Relaxed structures from a DFT study of a vacancy of W in free-standing monolayer WSe2 (2H) under 2% biaxial tension

They can include metastable forms and reference structures, such as a clean host or a free molecule. Learned potentials proposed many of the starting structures, and made any amorphous part.

A slab (Se72W35, net moment 2 μB), relaxed in HSE06:
107
Lattice="20.1177 0 0 -10.0589 17.4225 0 0 0 19" pbc="T T F"
Se -1.673 4.929 7.848
Se -6.675 13.52 7.816
Se 6.626 13.472 7.845
Se -4.988 16.445 7.817
Se 4.958 16.408 7.845
Se 6.724 1.939 7.867
Se 10.078 1.936 7.858
Se 13.443 1.928 7.862
Se 16.859 1.882 7.91
Se 3.352 1.981 7.872
Se 0.036 2.112 7.877
Se 8.4 4.836 7.86
Se 11.756 4.828 7.864
Se 15.113 4.818 7.864
Se 1.702 4.941 7.85
Se 5.049 4.855 7.86
Se 6.715 7.738 7.859
Se 10.071 7.73 7.86
Se 13.423 7.727 7.86
Se -3.354 7.763 7.861
Se 0 7.787 7.856
Se 3.36 7.773 7.853
Se -5.026 10.638 7.856
Se 5.007 10.626 7.853
Se 8.378 10.621 7.86
Se 11.744 10.629 7.866
Se -1.683 10.66 7.855
Se 1.662 10.656 7.857
Se 3.315 13.529 7.855
Se 10.022 13.526 7.862
Se -3.36 13.555 7.874
Se -0.015 13.55 7.854
Se 8.242 16.321 7.858
Se 1.658 16.446 7.858
Se -1.667 16.456 7.856
Se -8.609 16.587 8.328
W 3.54 0.034 9.502
W 10.058 0.001 9.499
W 5.049 2.923 9.502
W 8.405 2.902 9.499
W 11.759 2.891 9.5
W 15.128 2.881 9.501
W -1.594 3.033 9.5
W 1.711 3.051 9.51
W -3.354 5.835 9.503
W 6.724 5.81 9.499
W 10.076 5.798 9.499
W 13.435 5.793 9.501
W 0.008 5.871 9.503
W 3.381 5.86 9.5
W -5.031 8.712 9.501
W -1.679 8.737 9.501
W 1.679 8.734 9.5
W 5.032 8.71 9.499
W 8.389 8.695 9.499
W 11.748 8.693 9.5
W -6.689 11.61 9.499
W -3.358 11.609 9.5
W -0.013 11.623 9.5
W 3.335 11.602 9.5
W 6.674 11.565 9.5
W 10.052 11.589 9.498
W 11.799 14.34 9.499
W 8.272 14.416 9.492
W -5.054 14.533 9.5
W -1.673 14.527 9.5
W 1.653 14.508 9.499
W 4.979 14.481 9.499
W 6.636 17.287 9.503
W -3.34 17.411 9.5
W 3.329 17.41 9.499
Se -8.609 16.585 10.675
Se 6.727 1.938 11.134
Se 10.078 1.935 11.14
Se 13.442 1.926 11.138
Se 16.859 1.883 11.093
Se 3.357 1.981 11.138
Se 0.047 2.125 11.145
Se 8.4 4.837 11.138
Se 11.755 4.828 11.136
Se 15.111 4.818 11.14
Se 5.05 4.857 11.14
Se 6.715 7.739 11.14
Se 10.071 7.73 11.138
Se 13.422 7.728 11.141
Se -3.354 7.765 11.142
Se 0.001 7.789 11.146
Se 3.361 7.774 11.147
Se -5.026 10.639 11.144
Se 5.007 10.626 11.147
Se 8.379 10.622 11.139
Se 11.743 10.63 11.133
Se -1.683 10.661 11.145
Se 1.662 10.656 11.143
Se 3.315 13.529 11.144
Se 10.02 13.528 11.129
Se -3.36 13.555 11.126
Se -0.015 13.551 11.145
Se 8.248 16.335 11.126
Se 1.658 16.446 11.14
Se -1.666 16.456 11.143
Se -1.671 4.926 11.158
Se 1.705 4.95 11.156
Se -6.676 13.52 11.182
Se 6.631 13.478 11.151
Se -4.986 16.443 11.184
Se 4.954 16.407 11.154

A slab (Se72W35, net moment 4 μB), relaxed in HSE06:
107
Lattice="20.1177 0 0 -10.0589 17.4225 0 0 0 19" pbc="T T F"
Se -1.675 4.913 7.837
Se 1.686 4.907 7.843
Se -6.675 13.529 7.845
Se 6.651 13.508 7.843
Se -4.996 16.438 7.845
Se 4.965 16.415 7.836
Se 3.352 1.935 7.872
Se 6.712 1.937 7.864
Se 10.064 1.937 7.859
Se 13.423 1.933 7.861
Se 16.819 1.904 7.899
Se 0.013 2.001 7.943
Se 5.035 4.847 7.862
Se 8.387 4.839 7.861
Se 11.742 4.835 7.864
Se 15.096 4.83 7.861
Se 6.709 7.741 7.861
Se 10.062 7.738 7.861
Se 13.413 7.737 7.859
Se -3.358 7.758 7.861
Se 0 7.773 7.858
Se 3.356 7.761 7.855
Se -5.026 10.642 7.858
Se 5.015 10.634 7.855
Se 8.378 10.638 7.861
Se 11.736 10.64 7.864
Se -1.679 10.654 7.856
Se 1.667 10.651 7.857
Se -3.346 13.546 7.862
Se -0.008 13.548 7.856
Se 3.326 13.534 7.858
Se 10.059 13.552 7.872
Se 8.332 16.412 7.947
Se -1.671 16.453 7.857
Se 1.66 16.45 7.861
Se -8.385 16.457 7.965
W 10.054 0.002 9.5
W 5.034 2.91 9.5
W 8.391 2.904 9.5
W 11.743 2.896 9.5
W 15.103 2.894 9.5
W -1.635 3.029 9.501
W 1.712 3.009 9.5
W -3.356 5.823 9.5
W -0.001 5.847 9.5
W 3.363 5.839 9.5
W 6.711 5.808 9.5
W 10.063 5.804 9.5
W 13.422 5.803 9.5
W -1.679 8.728 9.5
W 1.679 8.725 9.5
W 5.028 8.711 9.5
W 8.384 8.706 9.499
W 11.739 8.702 9.5
W 15.083 8.713 9.5
W -6.694 11.605 9.5
W -3.352 11.61 9.5
W -0.007 11.618 9.5
W 3.342 11.605 9.5
W 6.683 11.589 9.5
W 10.055 11.607 9.5
W 8.308 14.433 9.5
W -8.33 14.457 9.501
W -5.02 14.513 9.5
W -1.672 14.519 9.5
W 1.66 14.511 9.5
W 4.993 14.499 9.5
W 6.614 17.323 9.501
W -6.626 17.408 9.501
W -3.339 17.416 9.5
W 3.336 17.416 9.5
Se -8.383 16.455 11.04
Se 3.352 1.936 11.129
Se 6.713 1.938 11.136
Se 10.064 1.937 11.14
Se 13.423 1.933 11.139
Se 16.818 1.904 11.103
Se 0.012 2.001 11.057
Se 5.035 4.847 11.138
Se 8.388 4.839 11.139
Se 11.742 4.835 11.136
Se 15.096 4.83 11.139
Se 6.709 7.741 11.139
Se 10.062 7.738 11.139
Se 13.413 7.737 11.14
Se -3.358 7.758 11.139
Se 0 7.773 11.142
Se 3.356 7.761 11.144
Se -5.026 10.641 11.142
Se 5.015 10.634 11.144
Se 8.378 10.638 11.138
Se 11.736 10.639 11.136
Se -1.679 10.654 11.143
Se 1.668 10.652 11.142
Se -3.345 13.546 11.138
Se -0.008 13.548 11.143
Se 3.326 13.534 11.142
Se 10.059 13.551 11.129
Se 8.331 16.411 11.054
Se -1.67 16.453 11.142
Se 1.66 16.45 11.139
Se -1.675 4.914 11.163
Se 1.686 4.907 11.156
Se -6.675 13.529 11.156
Se 6.651 13.507 11.156
Se -4.995 16.438 11.156
Se 4.964 16.415 11.164

A slab (Se72W35, charge +2, net moment 2 μB), relaxed in HSE06:
107
Lattice="20.1177 0 0 -10.0589 17.4225 0 0 0 19" pbc="T T F"
Se -1.685 4.917 7.83
Se 1.684 4.915 7.829
Se -6.642 13.503 7.83
Se 6.645 13.506 7.832
Se -4.959 16.422 7.828
Se 4.96 16.422 7.829
Se 3.326 1.919 7.886
Se 6.709 1.941 7.856
Se 10.059 1.941 7.852
Se 13.409 1.941 7.857
Se 16.791 1.92 7.887
Se -0.002 2.011 7.946
Se 5.035 4.84 7.857
Se 8.384 4.841 7.859
Se 11.734 4.841 7.86
Se 15.083 4.84 7.858
Se 6.711 7.741 7.854
Se 10.059 7.742 7.861
Se 13.407 7.74 7.855
Se -3.361 7.756 7.859
Se 0 7.768 7.86
Se 3.361 7.756 7.858
Se -5.022 10.633 7.859
Se -1.673 10.648 7.853
Se 1.673 10.649 7.853
Se 5.023 10.634 7.859
Se 8.386 10.642 7.86
Se 11.733 10.641 7.86
Se -3.331 13.537 7.86
Se 0.001 13.545 7.852
Se 3.332 13.537 7.859
Se 10.059 13.581 7.889
Se -8.315 16.412 7.948
Se 8.31 16.413 7.941
Se -1.661 16.453 7.856
Se 1.662 16.454 7.857
W 6.723 0 9.498
W 10.059 0.011 9.498
W 13.395 0 9.498
W 5.031 2.904 9.499
W 8.386 2.901 9.498
W 11.732 2.902 9.499
W 15.086 2.904 9.5
W -1.676 3.042 9.499
W 1.674 3.04 9.499
W -3.362 5.821 9.501
W 0 5.831 9.5
W 3.362 5.821 9.499
W 6.706 5.811 9.5
W 10.059 5.807 9.5
W 13.411 5.811 9.5
W -1.681 8.725 9.5
W 1.682 8.724 9.5
W 5.039 8.705 9.5
W 8.379 8.709 9.501
W 11.739 8.708 9.501
W 15.079 8.705 9.501
W -6.698 11.599 9.502
W -3.343 11.603 9.5
W 0 11.614 9.5
W 3.344 11.603 9.5
W 6.698 11.6 9.501
W 10.059 11.612 9.502
W -8.26 14.447 9.5
W -5.009 14.506 9.5
W -1.661 14.516 9.499
W 1.662 14.515 9.499
W 5.009 14.506 9.499
W 8.263 14.452 9.501
W -6.584 17.352 9.5
W 6.587 17.352 9.501
Se 3.327 1.921 11.112
Se 6.709 1.94 11.14
Se 10.059 1.941 11.145
Se 13.408 1.94 11.141
Se 16.791 1.921 11.113
Se -0.001 2.018 11.058
Se 5.035 4.839 11.141
Se 8.384 4.839 11.139
Se 11.733 4.839 11.14
Se 15.082 4.839 11.142
Se 6.71 7.739 11.146
Se 10.058 7.74 11.141
Se 13.407 7.739 11.147
Se -3.36 7.756 11.143
Se 0.001 7.767 11.14
Se 3.36 7.755 11.141
Se -5.021 10.633 11.143
Se -1.672 10.649 11.147
Se 1.673 10.649 11.147
Se 5.022 10.633 11.142
Se 8.385 10.641 11.143
Se 11.733 10.641 11.144
Se -3.33 13.538 11.14
Se 0.001 13.546 11.146
Se 3.331 13.538 11.14
Se 10.059 13.582 11.114
Se -8.313 16.416 11.052
Se 8.316 16.418 11.054
Se -1.661 16.454 11.14
Se 1.661 16.454 11.14
Se -1.684 4.915 11.17
Se 1.684 4.915 11.168
Se -6.642 13.505 11.172
Se 6.644 13.506 11.171
Se -4.956 16.423 11.17
Se 4.958 16.423 11.169

A slab (Se72W35, charge -1, net moment 1 μB), relaxed in r2SCAN+rVV10:
107
Lattice="20.191 0 0 -10.0955 17.4859 0 0 0 19" pbc="T T F"
Se 13.463 1.941 7.839
Se 16.876 1.917 7.85
Se 15.148 4.856 7.848
Se -1.695 4.964 7.833
Se 0.001 7.809 7.85
Se 1.677 10.691 7.85
Se 5.036 10.674 7.847
Se 3.337 13.581 7.84
Se 6.683 13.55 7.838
Se 8.277 16.42 7.777
Se 1.659 16.506 7.845
Se 4.973 16.479 7.817
Se 3.296 1.906 7.937
Se 6.713 1.938 7.873
Se 10.089 1.943 7.857
Se -0.022 2.093 7.855
Se 5.043 4.838 7.867
Se 1.69 4.917 7.856
Se 8.408 4.851 7.863
Se 11.778 4.856 7.855
Se -3.371 7.798 7.852
Se 3.37 7.791 7.852
Se 6.732 7.765 7.858
Se 10.096 7.769 7.858
Se 13.459 7.771 7.857
Se -5.037 10.681 7.855
Se -1.681 10.694 7.854
Se 8.416 10.685 7.857
Se 11.779 10.687 7.86
Se -6.695 13.579 7.878
Se -3.35 13.59 7.862
Se -0.006 13.595 7.852
Se 10.114 13.629 7.875
Se -4.998 16.491 7.876
Se -1.676 16.508 7.861
Se -8.372 16.51 7.958
W -1.64 3.028 9.441
W 5.032 2.901 9.522
W 8.408 2.909 9.505
W 11.784 2.909 9.491
W 15.16 2.9 9.473
W 6.726 5.825 9.503
W 10.096 5.825 9.498
W 13.466 5.825 9.494
W -3.379 5.864 9.496
W 0 5.884 9.497
W 3.38 5.864 9.499
W -5.048 8.747 9.5
W 5.049 8.747 9.497
W 8.414 8.741 9.498
W 11.778 8.741 9.499
W -1.684 8.761 9.499
W 1.684 8.761 9.497
W -6.709 11.628 9.505
W 6.71 11.628 9.494
W -3.356 11.651 9.504
W 0 11.659 9.499
W 3.356 11.651 9.493
W 10.096 11.665 9.5
W -8.353 14.553 9.539
W -5.007 14.551 9.521
W -1.672 14.563 9.505
W 1.672 14.563 9.492
W 5.007 14.551 9.477
W 8.353 14.553 9.461
W -6.686 17.377 9.546
W 6.686 17.377 9.451
W -3.334 17.481 9.516
W 0 17.483 9.498
W 3.334 17.481 9.48
W 1.641 3.028 9.55
Se 8.369 16.508 11.043
Se 3.315 1.918 11.144
Se 10.103 1.943 11.139
Se 13.48 1.938 11.123
Se 16.898 1.907 11.056
Se 0.024 2.088 11.131
Se 15.15 4.837 11.128
Se -1.689 4.915 11.137
Se 5.043 4.856 11.147
Se 8.413 4.856 11.141
Se 11.783 4.851 11.134
Se -3.369 7.79 11.144
Se 0 7.807 11.145
Se 3.371 7.797 11.144
Se 6.732 7.771 11.14
Se 10.096 7.768 11.14
Se 13.46 7.764 11.139
Se -1.676 10.69 11.147
Se 1.681 10.693 11.143
Se 5.036 10.68 11.143
Se 8.412 10.687 11.138
Se 11.775 10.684 11.142
Se 0.006 13.595 11.145
Se 3.35 13.59 11.136
Se 6.694 13.579 11.121
Se 10.078 13.629 11.125
Se 1.676 16.508 11.135
Se 4.998 16.492 11.121
Se 6.728 1.942 11.157
Se 1.695 4.963 11.16
Se -5.035 10.673 11.151
Se -6.682 13.55 11.161
Se -3.337 13.581 11.158
Se -8.275 16.42 11.223
Se -4.972 16.48 11.18
Se -1.658 16.506 11.152

A slab (Se72W35, charge -1, net moment 3 μB), relaxed in r2SCAN+rVV10:
107
Lattice="20.191 0 0 -10.0955 17.4859 0 0 0 19" pbc="T T F"
Se 1.702 4.94 7.848
Se 6.668 13.538 7.845
Se -6.704 13.58 7.843
Se -5.021 16.499 7.844
Se 4.991 16.473 7.85
Se 3.35 1.946 7.877
Se 6.735 1.944 7.862
Se 10.108 1.94 7.859
Se 13.489 1.932 7.861
Se 16.914 1.891 7.903
Se 0.038 2.064 7.882
Se 11.794 4.846 7.862
Se 15.166 4.836 7.861
Se -1.677 4.928 7.852
Se 5.055 4.862 7.86
Se 8.423 4.852 7.861
Se -3.366 7.789 7.857
Se 0 7.807 7.854
Se 3.369 7.795 7.853
Se 6.735 7.766 7.86
Se 10.104 7.762 7.86
Se 13.468 7.759 7.86
Se -5.046 10.681 7.856
Se -1.687 10.695 7.855
Se 1.67 10.692 7.855
Se 5.028 10.668 7.852
Se 8.411 10.673 7.858
Se 11.779 10.677 7.861
Se -3.361 13.596 7.859
Se -0.011 13.598 7.854
Se 3.334 13.58 7.853
Se 10.086 13.606 7.873
Se 8.327 16.415 7.875
Se -1.68 16.513 7.856
Se 1.666 16.505 7.857
Se -8.431 16.52 7.963
W 5.051 2.919 9.502
W 8.425 2.91 9.501
W 11.798 2.901 9.501
W 15.182 2.891 9.501
W -1.595 3.009 9.502
W 1.695 3.027 9.504
W 6.738 5.825 9.501
W 10.107 5.82 9.501
W 13.48 5.815 9.501
W -3.367 5.855 9.502
W 0.008 5.884 9.502
W 3.385 5.872 9.502
W -5.048 8.745 9.501
W 5.046 8.742 9.501
W 8.418 8.734 9.501
W 11.786 8.732 9.501
W -1.684 8.763 9.502
W 1.683 8.761 9.501
W -6.721 11.647 9.5
W 3.349 11.646 9.501
W 6.703 11.616 9.5
W 10.091 11.648 9.5
W -3.366 11.655 9.501
W -0.01 11.662 9.501
W -8.364 14.518 9.499
W 5.005 14.535 9.5
W 8.321 14.499 9.498
W -5.04 14.565 9.5
W -1.682 14.571 9.501
W 1.664 14.561 9.501
W 6.694 17.361 9.501
W -6.665 17.467 9.501
W -3.355 17.48 9.501
W -0.003 17.483 9.501
W 3.342 17.472 9.501
Se -8.432 16.52 11.036
Se 3.352 1.944 11.127
Se 6.735 1.943 11.14
Se 10.108 1.94 11.143
Se 13.489 1.932 11.141
Se 16.914 1.89 11.1
Se 0.04 2.069 11.129
Se 11.794 4.846 11.14
Se 15.165 4.836 11.142
Se 5.055 4.862 11.143
Se 8.423 4.852 11.142
Se -3.367 7.79 11.146
Se 0 7.808 11.15
Se 3.369 7.795 11.15
Se 6.736 7.766 11.142
Se 10.103 7.762 11.141
Se 13.468 7.759 11.143
Se -5.046 10.682 11.146
Se -1.688 10.695 11.148
Se 1.671 10.692 11.147
Se 5.029 10.669 11.149
Se 8.411 10.673 11.142
Se 11.779 10.678 11.139
Se -3.362 13.597 11.142
Se -0.011 13.598 11.147
Se 3.334 13.58 11.148
Se 10.085 13.606 11.125
Se 8.331 16.418 11.119
Se -1.68 16.513 11.146
Se 1.666 16.505 11.145
Se -1.677 4.928 11.153
Se 1.703 4.941 11.156
Se 6.669 13.539 11.154
Se -6.705 13.581 11.157
Se -5.022 16.499 11.157
Se 4.991 16.472 11.151

A slab (Se72W35, charge -1, net moment 5 μB), relaxed in r2SCAN+rVV10:
107
Lattice="20.191 0 0 -10.0955 17.4859 0 0 0 19" pbc="T T F"
Se -1.683 4.908 7.839
Se 1.681 4.908 7.838
Se -6.688 13.577 7.839
Se 6.687 13.578 7.84
Se -5.006 16.491 7.838
Se 5.005 16.491 7.841
Se 3.345 1.933 7.874
Se 6.729 1.942 7.859
Se 10.095 1.945 7.857
Se 13.461 1.942 7.861
Se 16.844 1.933 7.876
Se -0.001 1.956 7.949
Se 5.044 4.859 7.858
Se 8.412 4.858 7.858
Se 11.779 4.858 7.859
Se 15.145 4.859 7.861
Se -3.367 7.785 7.855
Se -0.001 7.793 7.856
Se 3.366 7.785 7.854
Se 6.73 7.773 7.857
Se 10.095 7.774 7.859
Se 13.459 7.773 7.858
Se -5.039 10.68 7.854
Se -1.679 10.69 7.853
Se 1.678 10.69 7.853
Se 5.038 10.681 7.855
Se 8.411 10.69 7.86
Se 11.779 10.69 7.861
Se -3.349 13.591 7.857
Se 0 13.597 7.853
Se 3.347 13.592 7.858
Se 10.094 13.624 7.875
Se -8.402 16.508 7.948
Se -1.672 16.511 7.855
Se 1.672 16.511 7.856
Se 8.402 16.511 7.951
W 10.095 0 9.499
W 5.043 2.914 9.498
W 8.413 2.914 9.498
W 11.777 2.914 9.5
W 15.146 2.914 9.501
W -1.694 3.009 9.5
W 1.693 3.009 9.499
W 6.728 5.831 9.498
W 10.095 5.831 9.499
W 13.462 5.832 9.5
W -3.365 5.851 9.5
W -0.001 5.856 9.499
W 3.364 5.851 9.498
W -5.047 8.746 9.499
W 5.046 8.745 9.498
W 8.41 8.745 9.499
W 11.779 8.745 9.499
W -1.685 8.756 9.499
W 1.684 8.756 9.498
W -6.712 11.649 9.499
W 6.712 11.648 9.5
W -3.357 11.651 9.499
W -0.001 11.659 9.499
W 3.356 11.651 9.499
W 10.094 11.663 9.5
W -8.339 14.516 9.5
W 8.338 14.517 9.502
W -5.026 14.561 9.499
W -1.672 14.569 9.499
W 1.671 14.569 9.5
W 5.025 14.56 9.501
W -6.644 17.45 9.499
W -3.348 17.476 9.499
W 3.347 17.477 9.501
W 6.644 17.451 9.501
Se -8.404 16.511 11.048
Se 3.346 1.934 11.123
Se 6.729 1.942 11.137
Se 10.094 1.945 11.141
Se 13.46 1.942 11.14
Se 16.844 1.933 11.126
Se 0 1.958 11.052
Se 5.044 4.859 11.137
Se 8.411 4.859 11.138
Se 11.778 4.859 11.139
Se 15.145 4.86 11.139
Se -3.367 7.785 11.143
Se 0 7.793 11.141
Se 3.366 7.785 11.143
Se 6.73 7.773 11.14
Se 10.095 7.774 11.139
Se 13.459 7.773 11.141
Se -5.038 10.68 11.144
Se -1.679 10.69 11.144
Se 1.678 10.689 11.144
Se 5.037 10.68 11.144
Se 8.41 10.689 11.139
Se 11.779 10.69 11.138
Se -3.348 13.591 11.141
Se -0.001 13.597 11.145
Se 3.347 13.591 11.142
Se 10.095 13.623 11.126
Se -1.672 16.511 11.143
Se 1.671 16.511 11.144
Se 8.4 16.509 11.054
Se -1.682 4.909 11.161
Se 1.682 4.909 11.159
Se -6.687 13.577 11.16
Se 6.687 13.576 11.161
Se -5.005 16.491 11.16
Se 5.004 16.491 11.162

A slab (Se72W35, charge -1, net moment 1 μB), relaxed in r2SCAN+rVV10:
107
Lattice="20.191 0 0 -10.0955 17.4859 0 0 0 19" pbc="T T F"
Se 1.711 4.954 7.848
Se 3.369 7.802 7.85
Se 5.022 10.665 7.85
Se 6.659 13.525 7.848
Se -6.704 13.576 7.815
Se -5.015 16.503 7.815
Se 6.746 1.942 7.868
Se 10.115 1.94 7.858
Se 13.491 1.931 7.86
Se 16.905 1.896 7.893
Se 3.374 1.987 7.859
Se 0.055 2.083 7.88
Se 11.799 4.844 7.861
Se 15.168 4.836 7.859
Se -1.675 4.921 7.853
Se 5.066 4.876 7.858
Se 8.43 4.852 7.859
Se -3.363 7.788 7.856
Se 0 7.809 7.852
Se 6.736 7.767 7.86
Se 10.107 7.758 7.859
Se 13.472 7.755 7.858
Se -5.044 10.677 7.853
Se -1.689 10.697 7.853
Se 1.667 10.694 7.855
Se 8.405 10.659 7.858
Se 11.785 10.671 7.868
Se -3.373 13.604 7.872
Se -0.014 13.599 7.853
Se 3.331 13.58 7.852
Se 10.06 13.571 7.86
Se 8.318 16.395 7.879
Se -1.674 16.515 7.854
Se 1.669 16.504 7.856
Se 4.996 16.474 7.854
Se -8.649 16.65 8.324
W 3.549 0.051 9.5
W 5.06 2.937 9.501
W 8.436 2.911 9.501
W 11.803 2.901 9.501
W 15.184 2.891 9.5
W -1.612 2.998 9.5
W 1.713 3.041 9.5
W 6.747 5.829 9.501
W 10.112 5.818 9.501
W 13.484 5.813 9.5
W -3.365 5.855 9.5
W 0.012 5.887 9.5
W 3.392 5.885 9.501
W -5.045 8.743 9.5
W 5.044 8.744 9.501
W 8.42 8.727 9.501
W 11.791 8.724 9.5
W -1.683 8.765 9.5
W 1.682 8.763 9.5
W -3.37 11.649 9.5
W 3.346 11.646 9.501
W 6.694 11.604 9.501
W 10.081 11.634 9.5
W -6.708 11.657 9.5
W -0.014 11.665 9.5
W 11.827 14.385 9.5
W 5.002 14.529 9.5
W 8.315 14.48 9.5
W -5.074 14.586 9.5
W -1.678 14.579 9.5
W 1.662 14.56 9.5
W 6.693 17.382 9.501
W -3.355 17.465 9.5
W 0.001 17.482 9.5
W 3.342 17.471 9.5
Se -8.65 16.65 10.673
Se 6.746 1.942 11.133
Se 10.115 1.939 11.143
Se 13.491 1.931 11.141
Se 16.905 1.896 11.109
Se 3.373 1.987 11.141
Se 0.055 2.084 11.122
Se 11.799 4.844 11.14
Se 15.168 4.836 11.141
Se -1.675 4.921 11.147
Se 5.065 4.876 11.143
Se 8.43 4.852 11.142
Se -3.363 7.788 11.145
Se -0.001 7.809 11.148
Se 6.736 7.767 11.142
Se 10.107 7.758 11.142
Se 13.472 7.756 11.143
Se -5.044 10.677 11.147
Se -1.69 10.697 11.148
Se 1.666 10.694 11.146
Se 8.405 10.66 11.143
Se 11.786 10.672 11.133
Se -3.373 13.604 11.128
Se -0.014 13.599 11.148
Se 3.331 13.58 11.149
Se 10.06 13.571 11.14
Se 8.317 16.395 11.122
Se -1.674 16.514 11.147
Se 1.669 16.504 11.145
Se 4.996 16.474 11.147
Se 1.711 4.953 11.152
Se 3.369 7.802 11.152
Se 5.022 10.665 11.151
Se 6.659 13.526 11.153
Se -6.704 13.577 11.185
Se -5.015 16.503 11.185

A slab (Se72W35, charge -1, net moment 1 μB), relaxed in r2SCAN+rVV10:
107
Lattice="20.191 0 0 -10.0955 17.4859 0 0 0 19" pbc="T T F"
Se 1.709 4.956 7.848
Se 3.367 7.804 7.849
Se 5.02 10.667 7.849
Se 6.658 13.527 7.847
Se -6.708 13.578 7.816
Se -5.019 16.505 7.816
Se 6.744 1.944 7.868
Se 10.113 1.941 7.858
Se 13.489 1.932 7.859
Se 16.906 1.897 7.891
Se 3.372 1.989 7.859
Se 0.055 2.087 7.878
Se 11.797 4.846 7.86
Se 15.167 4.837 7.858
Se -1.676 4.923 7.852
Se 5.064 4.878 7.858
Se 8.428 4.854 7.859
Se -3.365 7.789 7.855
Se -0.002 7.811 7.851
Se 6.734 7.768 7.859
Se 10.106 7.759 7.858
Se 13.471 7.757 7.857
Se -5.046 10.679 7.852
Se -1.692 10.699 7.852
Se 1.665 10.696 7.854
Se 8.403 10.661 7.857
Se 11.784 10.673 7.868
Se -3.376 13.606 7.872
Se -0.016 13.601 7.852
Se 3.329 13.582 7.851
Se 10.058 13.571 7.859
Se 8.314 16.394 7.876
Se -1.676 16.516 7.853
Se 1.667 16.505 7.855
Se 4.993 16.475 7.852
Se -8.654 16.654 8.326
W 3.546 0.053 9.5
W 5.058 2.939 9.501
W 8.434 2.913 9.5
W 11.801 2.902 9.5
W 15.183 2.891 9.499
W -1.612 3 9.498
W 1.712 3.044 9.5
W 6.745 5.831 9.5
W 10.111 5.819 9.5
W 13.483 5.814 9.499
W -3.367 5.856 9.499
W 0.011 5.889 9.5
W 3.39 5.887 9.5
W -5.047 8.745 9.499
W 5.043 8.745 9.5
W 8.418 8.728 9.5
W 11.789 8.725 9.5
W -1.685 8.767 9.5
W 1.68 8.765 9.5
W 3.344 11.647 9.5
W 6.692 11.606 9.5
W 10.079 11.635 9.5
W -6.71 11.658 9.5
W -3.372 11.65 9.5
W -0.016 11.666 9.499
W 11.822 14.388 9.5
W 5.001 14.531 9.499
W 8.314 14.481 9.499
W -5.077 14.588 9.5
W -1.681 14.581 9.5
W 1.66 14.562 9.5
W 6.691 17.382 9.498
W -3.357 17.467 9.5
W -0.001 17.484 9.5
W 3.341 17.473 9.5
Se -8.655 16.653 10.674
Se 6.745 1.944 11.133
Se 10.113 1.941 11.142
Se 13.49 1.932 11.14
Se 16.906 1.896 11.106
Se 3.372 1.989 11.142
Se 0.053 2.086 11.12
Se 11.797 4.846 11.139
Se 15.167 4.836 11.14
Se -1.676 4.922 11.146
Se 5.064 4.878 11.143
Se 8.428 4.854 11.142
Se -3.365 7.789 11.144
Se -0.003 7.811 11.148
Se 6.735 7.769 11.141
Se 10.106 7.759 11.141
Se 13.471 7.756 11.142
Se -5.046 10.678 11.147
Se -1.692 10.699 11.147
Se 1.665 10.696 11.145
Se 8.403 10.661 11.143
Se 11.784 10.672 11.132
Se -3.376 13.606 11.127
Se -0.016 13.601 11.147
Se 3.329 13.582 11.148
Se 10.058 13.571 11.141
Se 8.315 16.396 11.119
Se -1.676 16.516 11.147
Se 1.667 16.505 11.144
Se 4.995 16.476 11.146
Se 1.709 4.956 11.152
Se 3.367 7.804 11.151
Se 5.02 10.667 11.151
Se 6.658 13.527 11.152
Se -6.708 13.578 11.184
Se -5.019 16.505 11.184
